Relaxed structures from a DFT study of these cases:
- HfI4 adsorbed on a full inhibitor layer of acetic acid (bound by AcOH + NH2* → C2H3O2* + NH3; 4.3 per nm²) on amorphous Si3N4 with 4.3 NH2 and 4.3 NH per nm²
- the reaction N-H* + HfI4 → N-HfI3* + HI at a full inhibitor layer of acetic acid (bound by AcOH + NH2* → C2H3O2* + NH3; 4.3 per nm²) on amorphous Si3N4 with 4.3 NH2 and 4.3 NH per nm²
- the reaction [C2H3O2]* + HfI4 → I* + [C2H3O2]HfI3 at a full inhibitor layer of acetic acid (bound by AcOH + NH2* → C2H3O2* + NH3; 4.3 per nm²) on amorphous Si3N4 with 4.3 NH2 and 4.3 NH per nm²
- HfI4 adsorbed on a full inhibitor layer of acetic acid (bound by AcOH + NH2* → C2H3O2* + NH3; 4.3 per nm²), less one molecule per cell, on amorphous Si3N4 with 4.3 NH2 and 4.3 NH per nm²
- the reaction N-H* + HfI4 → N-HfI3* + HI at a full inhibitor layer of acetic acid (bound by AcOH + NH2* → C2H3O2* + NH3; 4.3 per nm²), less one molecule per cell, on amorphous Si3N4 with 4.3 NH2 and 4.3 NH per nm²
- the reaction [C2H3O2]* + HfI4 → I* + [C2H3O2]HfI3 at a full inhibitor layer of acetic acid (bound by AcOH + NH2* → C2H3O2* + NH3; 4.3 per nm²), less one molecule per cell, on amorphous Si3N4 with 4.3 NH2 and 4.3 NH per nm²

They can include metastable forms and reference structures, such as a clean host or a free molecule. Learned potentials proposed many of the starting structures, and made any amorphous part.

A slab (C10H33HfI4N41O10Si31), relaxed in r2SCAN+rVV10 with the first 39 atoms held:
130
Lattice="10.7284 0 0 0.5929 10.8538 0 0 0 27.5" pbc="T T F"
H 2.188 4.547 6
H 5.754 2.33 6.18
H 10.494 4.261 6.169
H 3.997 7.335 6.398
H 6.981 8.052 6.417
H 3.483 2.948 6.589
H 6.258 10.457 6.727
H 5.228 4.859 6.786
Si 1.007 4.577 6.898
H 1.956 8.568 7.009
H 10.335 1.802 7.178
N 3.734 6.919 7.282
Si 5.192 1.868 7.478
N 3.711 2.662 7.536
N 8.811 6.255 7.483
H 2.967 10.382 7.474
N 5.474 0.144 7.553
H 8.732 0.884 7.605
H 11.187 8.916 7.608
N 0.959 6.191 7.706
Si 7.428 7.49 7.714
N 8.138 0.096 7.828
Si 4.791 5.75 7.882
Si 2.231 7.385 7.867
N 10.335 8.554 8.019
N 1.193 3.546 8.275
Si 10.277 6.88 8.401
N 3.258 10.443 8.433
Si 10.619 2.415 8.501
N 6.178 6.616 8.522
Si 6.697 0.455 8.707
N 6.376 2.136 8.839
Si 2.889 3.427 8.774
Si 9.291 9.658 8.783
Si 8.696 4.95 8.914
N 7.897 8.588 8.904
N 9.094 3.269 8.985
N 3.942 4.813 9.137
N 2.371 7.853 9.543
Si 2.272 0.803 9.615
N 0.548 1.147 9.57
Si 3.479 9.262 9.635
Si 7.494 3.035 9.837
N 9.804 5.957 9.788
N 7.275 4.744 9.896
N 3.08 2.28 10.01
N 4.98 8.647 10.003
Si 6.635 8.923 10.031
Si 6.407 6.199 10.208
N 7.115 10.532 10.34
N 9.655 10.525 10.307
Si 3.916 5.091 10.832
N 3.427 10.569 10.804
Si 10.538 0.249 10.893
Si 1.965 7.07 11.108
N 7.015 7.588 11.085
N 4.985 6.3 11.201
N 2.285 5.332 11.286
N 7.782 2.478 11.472
Si 10.031 5.747 11.457
Si 8.441 10.31 11.504
Si 3.68 2.468 11.629
Si 4.715 7.945 11.619
N 0.976 9.666 11.596
N 4.654 3.819 11.66
N 10.493 4.08 11.789
N 11.11 7.051 11.754
N 3.047 8.003 12.125
N 4.765 1.267 12.173
Si 4.399 10.71 12.244
N 10.499 1.348 12.284
Si 9.434 2.73 12.255
Si 1.415 4.231 12.336
N 8.969 8.832 12.329
Si 10.647 8.569 12.44
Si 6.473 1.704 12.525
Si 7.929 7.502 12.5
N 2.223 2.711 12.592
H 4.975 4.148 12.57
N 8.755 6.039 12.551
N 5.274 9.284 12.593
Si 2.155 9.357 12.833
N 7.408 0.346 12.877
H 8.311 5.275 13.043
Si 1.309 1.374 13.194
N 2.955 10.831 13.294
H 5.766 9.232 13.474
O 9.021 3.174 13.809
H 8.05 10.75 13.79
O 6.285 2.707 13.851
O 1.154 4.892 13.868
O 7.028 7.653 13.906
N 0.876 8.837 13.863
O 6.22 5.57 13.96
O 3.265 5.519 14.267
C 6.29 6.668 14.464
C 2.11 5.454 14.628
H 0.885 8.32 14.727
O 0.876 1.647 14.786
C 5.585 2.207 14.912
O 5.392 1.019 15.026
C 8.831 2.999 15.1
H 4.541 4.015 15.258
H 7.777 4.786 15.323
H 3.28 0.924 15.599
O 8.843 1.884 15.613
H 5.091 8.022 15.586
H 9.487 4.894 15.726
C 5.639 7.089 15.736
C 1.137 0.869 15.827
C 5.096 3.269 15.83
C 8.596 4.271 15.825
H 0.62 6.43 15.825
C 1.587 5.938 15.941
H 4.972 6.31 16.087
I 8.648 9.475 16.189
C 2.512 0.76 16.344
H 5.946 3.783 16.279
O 0.205 0.333 16.421
H 2.301 6.6 16.424
H 6.416 7.31 16.473
H 4.498 2.832 16.623
H 1.412 5.07 16.588
H 8.377 4.1 16.874
H 3.239 10.662 16.855
H 2.572 1.54 17.117
Hf 9.197 0.779 17.585
I 10.795 2.997 18.375
I 6.88 1.762 18.65
I 10.604 10.069 19.653

A slab (C10H33N41O10Si31), relaxed in r2SCAN+rVV10 with the first 39 atoms held:
125
Lattice="10.7284 0 0 0.5929 10.8538 0 0 0 25" pbc="T T F"
H 2.188 4.547 6
H 5.754 2.33 6.18
H 10.494 4.261 6.169
H 3.997 7.335 6.398
H 6.981 8.052 6.418
H 3.483 2.948 6.589
H 6.258 10.457 6.727
H 5.228 4.859 6.786
Si 1.007 4.577 6.898
H 1.956 8.568 7.009
H 10.335 1.802 7.179
N 3.734 6.919 7.282
Si 5.192 1.868 7.478
N 3.711 2.662 7.536
N 8.811 6.255 7.483
H 2.967 10.382 7.474
N 5.474 0.144 7.553
H 8.732 0.884 7.606
H 11.187 8.916 7.608
N 0.959 6.191 7.706
Si 7.428 7.49 7.714
N 8.138 0.096 7.828
Si 4.791 5.75 7.882
Si 2.231 7.385 7.867
N 10.335 8.554 8.019
N 1.193 3.546 8.275
Si 10.277 6.88 8.401
N 3.258 10.443 8.433
Si 10.619 2.415 8.501
N 6.178 6.616 8.522
Si 6.697 0.455 8.707
N 6.376 2.136 8.839
Si 2.889 3.427 8.774
Si 9.291 9.658 8.783
Si 8.696 4.95 8.914
N 7.897 8.588 8.904
N 9.094 3.269 8.985
N 3.942 4.813 9.137
N 2.371 7.853 9.543
Si 2.261 0.794 9.618
N 0.538 1.143 9.573
Si 3.484 9.26 9.635
Si 7.496 3.037 9.834
N 9.795 5.961 9.788
N 7.268 4.742 9.878
N 3.08 2.265 9.993
N 4.977 8.628 10.016
Si 6.633 8.917 10.034
Si 6.418 6.198 10.212
N 7.101 10.53 10.345
N 9.64 10.512 10.316
Si 3.929 5.093 10.828
N 3.424 10.561 10.808
Si 10.519 0.254 10.9
Si 1.963 7.073 11.105
N 7.048 7.583 11.079
N 5.009 6.289 11.238
N 2.299 5.338 11.276
Si 10.028 5.748 11.448
N 7.781 2.498 11.469
Si 8.417 10.3 11.516
Si 3.661 2.456 11.609
N 4.653 3.798 11.635
Si 4.7 7.941 11.639
N 0.971 9.67 11.598
N 11.109 7.048 11.746
N 10.509 4.103 11.809
N 3.033 7.995 12.147
N 4.747 1.269 12.177
N 10.469 1.353 12.285
Si 9.425 2.757 12.271
Si 1.435 4.228 12.314
Si 4.382 10.71 12.258
Si 10.644 8.565 12.428
N 8.968 8.836 12.36
Si 6.447 1.723 12.491
N 8.704 5.99 12.508
Si 7.941 7.487 12.498
N 2.208 2.698 12.554
H 4.91 4.107 12.569
N 5.259 9.281 12.599
N 7.295 0.308 12.867
Si 2.138 9.367 12.851
Si 1.281 1.381 13.213
N 2.942 10.838 13.31
H 8.743 5.477 13.383
H 5.762 9.221 13.469
H 7.748 0.218 13.771
O 6.317 2.773 13.797
O 9.117 3.182 13.853
O 1.305 4.947 13.854
O 6.966 7.571 13.864
N 0.853 8.825 13.858
O 3.506 5.183 14.22
C 2.354 5.349 14.569
H 0.858 8.346 14.742
O 0.896 1.765 14.766
C 5.774 2.36 14.968
O 5.36 1.239 15.141
C 9.026 2.567 15.057
C 7.071 6.952 15.055
O 8.574 1.462 15.211
O 8.015 6.263 15.361
H 4.99 6.839 15.401
H 4.923 4.146 15.69
C 1.281 1.112 15.916
H 10.514 3.804 15.911
C 1.977 6.022 15.858
H 2.448 7.006 15.893
C 5.877 7.222 15.914
C 5.728 3.462 15.977
H 6.651 4.039 15.963
H 0.9 6.117 15.973
H 5.749 8.299 16.039
H 3.287 1.685 16.145
O 0.802 0.069 16.247
C 9.513 3.453 16.16
H 8.881 4.339 16.23
H 2.141 2.938 16.631
C 2.336 1.866 16.658
H 2.389 5.449 16.691
H 5.992 6.742 16.881
H 5.537 3.052 16.965
H 9.512 2.904 17.098
H 2.412 1.506 17.681

A slab (C10H33N41O10Si31), relaxed in r2SCAN+rVV10 with the first 39 atoms held:
125
Lattice="10.7284 0 0 0.5929 10.8538 0 0 0 25" pbc="T T F"
H 2.188 4.547 6
H 5.754 2.33 6.18
H 10.494 4.261 6.169
H 3.997 7.335 6.398
H 6.981 8.052 6.418
H 3.483 2.948 6.589
H 6.258 10.457 6.727
H 5.228 4.859 6.786
Si 1.007 4.577 6.898
H 1.956 8.568 7.009
H 10.335 1.802 7.179
N 3.734 6.919 7.282
Si 5.192 1.868 7.478
N 3.711 2.662 7.536
N 8.811 6.255 7.483
H 2.967 10.382 7.474
N 5.474 0.144 7.553
H 8.732 0.884 7.606
H 11.187 8.916 7.608
N 0.959 6.191 7.706
Si 7.428 7.49 7.714
N 8.138 0.096 7.828
Si 4.791 5.75 7.882
Si 2.231 7.385 7.867
N 10.335 8.554 8.019
N 1.193 3.546 8.275
Si 10.277 6.88 8.401
N 3.258 10.443 8.433
Si 10.619 2.415 8.501
N 6.178 6.616 8.522
Si 6.697 0.455 8.707
N 6.376 2.136 8.839
Si 2.889 3.427 8.774
Si 9.291 9.658 8.783
Si 8.696 4.95 8.914
N 7.897 8.588 8.904
N 9.094 3.269 8.985
N 3.942 4.813 9.137
N 2.371 7.853 9.543
Si 2.261 0.794 9.618
N 0.538 1.143 9.573
Si 3.485 9.26 9.635
Si 7.496 3.037 9.834
N 9.795 5.962 9.788
N 7.268 4.742 9.878
N 3.08 2.265 9.992
N 4.977 8.627 10.015
Si 6.633 8.917 10.034
Si 6.418 6.198 10.212
N 7.101 10.53 10.345
N 9.639 10.512 10.316
Si 3.93 5.093 10.828
N 3.425 10.561 10.807
Si 10.519 0.255 10.901
Si 1.963 7.073 11.104
N 7.048 7.582 11.079
N 5.009 6.289 11.239
N 2.298 5.338 11.276
Si 10.028 5.747 11.449
N 7.781 2.498 11.469
Si 8.417 10.301 11.516
Si 3.662 2.456 11.609
N 4.653 3.798 11.633
Si 4.699 7.941 11.639
N 0.971 9.67 11.598
N 11.108 7.048 11.746
N 10.509 4.103 11.81
N 3.032 7.994 12.147
N 4.747 1.269 12.175
N 10.47 1.352 12.287
Si 9.425 2.756 12.271
Si 1.436 4.228 12.314
Si 4.382 10.71 12.258
Si 10.644 8.565 12.427
N 8.968 8.836 12.359
Si 6.446 1.723 12.491
N 8.704 5.991 12.509
Si 7.94 7.487 12.499
N 2.208 2.698 12.553
H 4.914 4.106 12.567
N 5.259 9.281 12.597
N 7.295 0.309 12.868
Si 2.137 9.367 12.851
Si 1.282 1.381 13.213
N 2.942 10.838 13.308
H 8.734 5.469 13.379
H 5.758 9.219 13.47
H 7.744 0.213 13.772
O 6.316 2.772 13.797
O 9.114 3.181 13.852
O 1.307 4.945 13.856
O 6.968 7.58 13.864
N 0.852 8.826 13.858
O 3.51 5.174 14.215
C 2.359 5.341 14.569
H 0.857 8.349 14.743
O 0.903 1.77 14.768
C 5.77 2.363 14.969
O 5.35 1.244 15.142
C 9.028 2.57 15.058
C 7.055 6.962 15.057
O 8.578 1.465 15.217
O 7.981 6.25 15.366
H 4.965 6.961 15.385
H 4.929 4.152 15.692
C 1.289 1.115 15.916
H 10.512 3.825 15.892
C 1.99 6.014 15.86
H 2.434 7.012 15.877
C 5.87 7.272 15.914
C 5.731 3.465 15.977
H 6.656 4.039 15.962
H 0.914 6.082 15.996
H 5.808 8.351 16.073
O 0.84 0.053 16.228
H 3.271 1.757 16.177
C 9.52 3.46 16.155
H 8.877 4.337 16.236
C 2.309 1.893 16.683
H 2.074 2.958 16.676
H 2.435 5.46 16.689
H 5.949 6.757 16.867
H 5.54 3.055 16.966
H 9.539 2.91 17.093
H 2.388 1.515 17.699

A slab (C10H33HfI4N41O10Si31), relaxed in r2SCAN+rVV10 with the first 39 atoms held:
130
Lattice="10.7284 0 0 0.5929 10.8538 0 0 0 27.5" pbc="T T F"
H 2.188 4.547 6
H 5.754 2.33 6.18
H 10.494 4.261 6.169
H 3.997 7.335 6.398
H 6.981 8.052 6.417
H 3.483 2.948 6.589
H 6.258 10.457 6.727
H 5.228 4.859 6.786
Si 1.007 4.577 6.898
H 1.956 8.568 7.009
H 10.335 1.802 7.178
N 3.734 6.919 7.282
Si 5.192 1.868 7.478
N 3.711 2.662 7.536
N 8.811 6.255 7.483
H 2.967 10.382 7.474
N 5.474 0.144 7.553
H 8.732 0.884 7.605
H 11.187 8.916 7.608
N 0.959 6.191 7.706
Si 7.428 7.49 7.714
N 8.138 0.096 7.828
Si 4.791 5.75 7.882
Si 2.231 7.385 7.867
N 10.335 8.554 8.019
N 1.193 3.546 8.275
Si 10.277 6.88 8.401
N 3.258 10.443 8.433
Si 10.619 2.415 8.501
N 6.178 6.616 8.522
Si 6.697 0.455 8.707
N 6.376 2.136 8.839
Si 2.889 3.427 8.774
Si 9.291 9.658 8.783
Si 8.696 4.95 8.914
N 7.897 8.588 8.904
N 9.094 3.269 8.985
N 3.942 4.813 9.137
N 2.371 7.853 9.543
Si 2.265 0.797 9.606
N 0.541 1.138 9.558
Si 3.473 9.263 9.634
Si 7.492 3.04 9.843
N 9.821 5.946 9.8
N 7.265 4.743 9.875
N 3.096 2.256 9.971
N 4.962 8.64 10.04
Si 6.624 8.908 10.026
Si 6.412 6.201 10.215
N 7.096 10.52 10.322
N 9.634 10.528 10.318
Si 3.923 5.103 10.829
N 3.408 10.564 10.801
Si 10.538 0.234 10.879
Si 1.941 7.092 11.126
N 7.057 7.58 11.051
N 4.995 6.306 11.244
N 2.286 5.356 11.273
N 7.789 2.514 11.498
Si 10.019 5.748 11.481
Si 8.4 10.315 11.497
Si 3.701 2.458 11.57
N 4.684 3.807 11.614
N 0.958 9.632 11.554
Si 4.664 7.95 11.659
N 11.094 7.058 11.814
N 10.503 4.107 11.916
N 4.774 1.249 12.102
N 2.995 8.007 12.192
Si 4.39 10.707 12.232
N 10.541 1.342 12.264
Si 9.45 2.708 12.266
Si 1.465 4.249 12.348
N 8.912 8.849 12.386
Si 6.434 1.739 12.529
N 2.243 2.712 12.488
N 8.677 5.992 12.484
Si 7.892 7.472 12.501
Si 10.6 8.589 12.452
H 4.877 4.122 12.565
N 5.274 9.281 12.608
N 7.373 0.379 12.85
Si 2.081 9.393 12.868
Si 1.362 1.404 13.142
H 8.534 5.41 13.305
N 2.943 10.838 13.28
H 5.583 9.168 13.567
H 7.866 10.715 13.722
O 6.894 7.48 13.84
O 6.256 2.617 13.94
O 9.093 2.879 13.921
O 1.457 4.878 13.916
N 0.736 9.006 13.933
O 3.694 4.999 14.087
C 2.595 5.089 14.597
O 7.102 5.387 14.652
C 6.61 6.488 14.721
O 4.309 1.814 14.801
O 1.182 1.91 14.764
O 9.412 0.887 14.894
C 5.329 2.44 14.937
C 9.224 2.109 14.971
H 4.813 7.458 15.348
Hf 10.492 9.724 15.617
C 1.394 1.144 15.808
C 5.672 6.941 15.778
O 1.611 10.818 15.829
H 6.278 4.001 16.041
C 2.384 5.469 16.025
H 2.277 6.556 16.081
I 9.827 7.032 16.1
I 7.643 10.135 16.119
C 5.739 3.076 16.221
H 8.506 3.681 16.206
C 9.188 2.836 16.265
H 10.188 3.254 16.423
H 1.466 5.05 16.426
H 5.345 6.101 16.382
H 6.202 7.666 16.401
H 3.253 5.183 16.613
H 6.395 2.369 16.736
H 2.284 2.803 16.808
H 4.86 3.228 16.841
C 2.064 1.754 16.972
H 2.99 1.196 17.14
H 8.949 2.16 17.084
H 1.44 1.591 17.856
I 4.062 9.201 18.281
H 2.427 9.511 18.41
I 10.799 10.044 18.459

A slab (C10H32HfI3N41O10Si31), relaxed in r2SCAN+rVV10 with the first 39 atoms held:
128
Lattice="10.7284 0 0 0.5929 10.8538 0 0 0 27.5" pbc="T T F"
H 2.188 4.547 6
H 5.754 2.33 6.18
H 10.494 4.261 6.169
H 3.997 7.335 6.398
H 6.981 8.052 6.417
H 3.483 2.948 6.589
H 6.258 10.457 6.727
H 5.228 4.859 6.786
Si 1.007 4.577 6.898
H 1.956 8.568 7.009
H 10.335 1.802 7.178
N 3.734 6.919 7.282
Si 5.192 1.868 7.478
N 3.711 2.662 7.536
N 8.811 6.255 7.483
H 2.967 10.382 7.474
N 5.474 0.144 7.553
H 8.732 0.884 7.605
H 11.187 8.916 7.608
N 0.959 6.191 7.706
Si 7.428 7.49 7.714
N 8.138 0.096 7.828
Si 4.791 5.75 7.882
Si 2.231 7.385 7.867
N 10.335 8.554 8.019
N 1.193 3.546 8.275
Si 10.277 6.88 8.401
N 3.258 10.443 8.433
Si 10.619 2.415 8.501
N 6.178 6.616 8.522
Si 6.697 0.455 8.707
N 6.376 2.136 8.839
Si 2.889 3.427 8.774
Si 9.291 9.658 8.783
Si 8.696 4.95 8.914
N 7.897 8.588 8.904
N 9.094 3.269 8.985
N 3.942 4.813 9.137
N 2.371 7.853 9.543
Si 2.26 0.796 9.615
N 0.538 1.148 9.58
Si 3.472 9.262 9.639
Si 7.489 3.038 9.835
N 9.806 5.956 9.791
N 7.269 4.744 9.881
N 3.088 2.26 9.984
N 4.968 8.645 10.025
Si 6.625 8.921 10.027
Si 6.416 6.203 10.214
N 7.114 10.528 10.334
N 9.655 10.509 10.311
Si 3.933 5.089 10.831
N 3.395 10.561 10.816
Si 10.526 0.255 10.908
Si 1.965 7.065 11.107
N 7.029 7.598 11.081
N 5.002 6.296 11.23
N 2.293 5.332 11.253
N 7.771 2.48 11.469
Si 10.026 5.75 11.462
Si 8.437 10.281 11.496
Si 3.688 2.451 11.59
N 4.678 3.793 11.624
Si 4.696 7.942 11.643
N 0.951 9.673 11.633
N 10.517 4.112 11.85
N 0.387 7.044 11.769
N 3.02 8.002 12.148
N 4.746 1.243 12.153
N 10.489 1.368 12.297
Si 9.424 2.766 12.275
Si 1.456 4.244 12.332
Si 4.365 10.701 12.26
N 8.968 8.82 12.361
Si 6.454 1.68 12.489
N 2.237 2.698 12.536
N 8.689 5.996 12.486
Si 7.918 7.484 12.507
Si 10.641 8.547 12.456
H 4.946 4.109 12.556
N 5.246 9.279 12.616
N 7.379 0.32 12.845
Si 2.121 9.353 12.872
Si 1.306 1.402 13.177
H 8.52 5.345 13.244
N 2.917 10.839 13.324
H 5.71 9.219 13.512
O 8.972 3.243 13.818
H 8.008 10.757 13.762
O 6.212 2.591 13.882
O 1.444 4.855 13.9
O 7.032 7.658 13.911
N 0.854 8.754 13.936
O 3.649 5.285 13.989
O 6.629 5.516 14.457
C 2.598 5.086 14.559
C 6.542 6.688 14.726
O 0.988 1.96 14.766
C 5.591 1.965 14.918
C 8.764 2.505 14.926
O 5.517 0.762 15.002
O 9.029 1.329 14.968
H 4.952 7.752 15.615
H 5.235 3.938 15.694
O 0.628 0.025 15.78
C 0.699 1.257 15.823
H 3.892 2.778 15.789
H 7.538 4.042 15.762
C 4.971 2.904 15.895
C 5.883 7.269 15.926
Hf 11.155 8.935 15.893
C 2.454 5.02 16.039
I 9.797 6.52 16.013
C 8.241 3.279 16.085
H 2.205 3.994 16.311
H 1.626 5.64 16.374
H 6.517 8.035 16.375
H 3.378 5.318 16.522
H 9.074 3.798 16.563
H 5.651 6.487 16.645
H 7.808 2.586 16.803
H 5.232 2.6 16.909
H 0.435 3.049 16.968
C 0.528 1.976 17.105
I 8.995 10.033 17.283
I 2.546 8.405 17.532
H 10.381 1.559 17.608
H 1.395 1.753 17.734

A slab (C10H33N41O10Si31), relaxed in r2SCAN+rVV10 with the first 39 atoms held:
125
Lattice="10.7284 0 0 0.5929 10.8538 0 0 0 25" pbc="T T F"
H 2.188 4.547 6
H 5.754 2.33 6.18
H 10.494 4.261 6.169
H 3.997 7.335 6.398
H 6.981 8.052 6.418
H 3.483 2.948 6.589
H 6.258 10.457 6.727
H 5.228 4.859 6.786
Si 1.007 4.577 6.898
H 1.956 8.568 7.009
H 10.335 1.802 7.179
N 3.734 6.919 7.282
Si 5.192 1.868 7.478
N 3.711 2.662 7.536
N 8.811 6.255 7.483
H 2.967 10.382 7.474
N 5.474 0.144 7.553
H 8.732 0.884 7.606
H 11.187 8.916 7.608
N 0.959 6.191 7.706
Si 7.428 7.49 7.714
N 8.138 0.096 7.828
Si 4.791 5.75 7.882
Si 2.231 7.385 7.867
N 10.335 8.554 8.019
N 1.193 3.546 8.275
Si 10.277 6.88 8.401
N 3.258 10.443 8.433
Si 10.619 2.415 8.501
N 6.178 6.616 8.522
Si 6.697 0.455 8.707
N 6.376 2.136 8.839
Si 2.889 3.427 8.774
Si 9.291 9.658 8.783
Si 8.696 4.95 8.914
N 7.897 8.588 8.904
N 9.094 3.269 8.985
N 3.942 4.813 9.137
N 2.371 7.853 9.543
Si 2.26 0.793 9.617
N 0.537 1.144 9.575
Si 3.485 9.259 9.635
Si 7.494 3.037 9.839
N 9.795 5.962 9.79
N 7.269 4.744 9.879
N 3.079 2.264 9.989
N 4.978 8.627 10.012
Si 6.633 8.919 10.032
Si 6.418 6.199 10.213
N 7.102 10.53 10.343
N 9.642 10.513 10.315
Si 3.932 5.09 10.83
N 3.417 10.558 10.808
Si 10.516 0.262 10.903
Si 1.969 7.066 11.102
N 7.042 7.589 11.086
N 5.011 6.288 11.239
N 2.299 5.334 11.271
N 7.775 2.504 11.478
Si 10.031 5.747 11.452
Si 8.419 10.298 11.513
Si 3.668 2.455 11.602
N 4.66 3.798 11.635
Si 4.709 7.941 11.639
N 0.965 9.685 11.618
N 0.386 7.047 11.747
N 10.509 4.103 11.819
N 3.037 7.995 12.138
N 4.75 1.264 12.158
N 10.468 1.359 12.29
Si 9.42 2.762 12.28
Si 1.439 4.231 12.324
Si 4.382 10.711 12.256
Si 10.653 8.562 12.431
N 8.978 8.834 12.358
Si 6.442 1.717 12.5
N 2.219 2.7 12.549
N 8.709 5.994 12.513
Si 7.945 7.49 12.502
H 4.903 4.104 12.574
N 5.248 9.282 12.606
Si 2.147 9.362 12.843
N 7.29 0.298 12.865
Si 1.284 1.391 13.197
N 2.939 10.842 13.304
H 8.722 5.466 13.379
H 5.831 9.254 13.427
H 7.767 0.232 13.759
O 6.283 2.725 13.833
O 9.085 3.166 13.861
O 1.305 4.947 13.856
O 6.977 7.594 13.866
N 0.877 8.791 13.876
O 3.505 5.241 14.176
C 2.359 5.359 14.563
H 0.972 8.098 14.602
O 0.855 1.76 14.744
C 5.673 2.273 14.968
C 6.987 6.905 15.026
O 5.279 1.139 15.088
C 9.006 2.527 15.051
O 8.631 1.387 15.174
O 7.867 6.134 15.326
H 4.904 6.839 15.312
H 4.803 4.069 15.635
C 1.673 1.833 15.836
C 1.991 5.986 15.874
C 5.781 7.211 15.851
C 5.545 3.35 15.992
H 10.418 3.79 15.995
H 0.92 6.16 15.958
H 2.546 6.917 16
H 5.673 8.291 15.969
H 3.13 10.787 15.953
H 6.488 3.885 16.102
O 2.162 2.879 16.172
C 9.41 3.417 16.179
H 8.755 4.289 16.212
C 1.838 0.531 16.545
H 1.484 10.847 16.575
H 2.299 5.301 16.665
H 5.852 6.724 16.819
H 5.214 2.924 16.935
H 9.369 2.868 17.116
H 2.246 0.692 17.539

A slab (C10H33HfI4N41O10Si31), relaxed in r2SCAN+rVV10 with the first 39 atoms held:
130
Lattice="10.7284 0 0 0.5929 10.8538 0 0 0 27.5" pbc="T T F"
H 2.188 4.547 6
H 5.754 2.33 6.18
H 10.494 4.261 6.169
H 3.997 7.335 6.398
H 6.981 8.052 6.417
H 3.483 2.948 6.589
H 6.258 10.457 6.727
H 5.228 4.859 6.786
Si 1.007 4.577 6.898
H 1.956 8.568 7.009
H 10.335 1.802 7.178
N 3.734 6.919 7.282
Si 5.192 1.868 7.478
N 3.711 2.662 7.536
N 8.811 6.255 7.483
H 2.967 10.382 7.474
N 5.474 0.144 7.553
H 8.732 0.884 7.605
H 11.187 8.916 7.608
N 0.959 6.191 7.706
Si 7.428 7.49 7.714
N 8.138 0.096 7.828
Si 4.791 5.75 7.882
Si 2.231 7.385 7.867
N 10.335 8.554 8.019
N 1.193 3.546 8.275
Si 10.277 6.88 8.401
N 3.258 10.443 8.433
Si 10.619 2.415 8.501
N 6.178 6.616 8.522
Si 6.697 0.455 8.707
N 6.376 2.136 8.839
Si 2.889 3.427 8.774
Si 9.291 9.658 8.783
Si 8.696 4.95 8.914
N 7.897 8.588 8.904
N 9.094 3.269 8.985
N 3.942 4.813 9.137
N 2.371 7.853 9.543
Si 2.257 0.798 9.612
N 0.539 1.157 9.581
Si 3.475 9.261 9.634
N 9.818 5.941 9.785
Si 7.49 3.037 9.852
N 7.278 4.748 9.9
N 3.067 2.271 9.998
N 4.974 8.646 10.027
Si 6.632 8.92 10.03
Si 6.409 6.203 10.209
N 7.111 10.528 10.333
N 9.65 10.55 10.303
Si 3.921 5.081 10.83
N 3.41 10.561 10.793
Si 10.522 0.282 10.915
Si 1.962 7.064 11.103
N 7.017 7.59 11.081
N 4.999 6.283 11.226
N 2.283 5.326 11.259
N 7.764 2.519 11.516
Si 10.038 5.769 11.459
Si 8.437 10.325 11.493
Si 3.663 2.445 11.611
N 4.648 3.793 11.647
Si 4.701 7.932 11.634
N 0.967 9.697 11.61
N 11.106 7.07 11.743
N 10.506 4.128 11.889
N 4.757 1.24 12.113
N 3.03 7.984 12.144
Si 4.387 10.696 12.221
N 10.468 1.383 12.314
Si 9.426 2.779 12.311
N 8.971 8.845 12.305
Si 1.458 4.24 12.362
Si 10.644 8.586 12.432
Si 6.442 1.681 12.534
N 8.742 6.065 12.535
Si 7.919 7.541 12.501
N 2.217 2.688 12.594
H 4.82 4.115 12.599
N 5.275 9.271 12.603
Si 2.142 9.357 12.847
N 7.421 0.356 12.875
H 8.215 5.276 12.874
Si 1.3 1.357 13.254
N 2.972 10.813 13.283
H 5.356 9.178 13.607
H 7.937 10.662 13.73
O 6.126 2.56 13.931
O 8.988 3.171 13.897
O 1.443 5.009 13.866
O 6.974 7.503 13.874
N 0.856 8.824 13.864
O 3.676 5.216 14.002
H 6.886 4.694 14.243
C 2.571 5.453 14.45
H 0.881 8.237 14.683
O 5.289 0.711 14.906
C 5.41 1.912 14.907
C 8.83 3.983 14.91
C 6.985 8.311 14.97
C 7.549 4.702 15.099
O 7.755 9.225 15.102
H 7.787 5.713 15.426
I 0.753 1.436 15.63
H 4.781 3.852 15.615
H 5.319 7.104 15.621
H 2.871 7.206 15.58
C 2.35 6.252 15.685
O 9.718 4.113 15.765
C 4.799 2.812 15.923
H 7.039 4.208 15.932
H 1.296 6.414 15.887
C 5.915 7.952 15.953
H 3.782 2.463 16.106
H 5.287 8.834 16.109
H 2.8 5.723 16.53
H 5.343 2.713 16.866
H 6.385 7.733 16.913
I 9.562 7.168 17.245
O 1.06 4.033 17.88
Hf 9.939 4.513 17.92
I 8.194 2.384 18.145
O 3.258 4.273 18.136
C 2.253 3.677 18.419
H 1.699 1.666 18.831
C 2.161 2.511 19.346
H 3.149 2.243 19.709
H 1.508 2.771 20.182
I 9.875 5.033 20.602
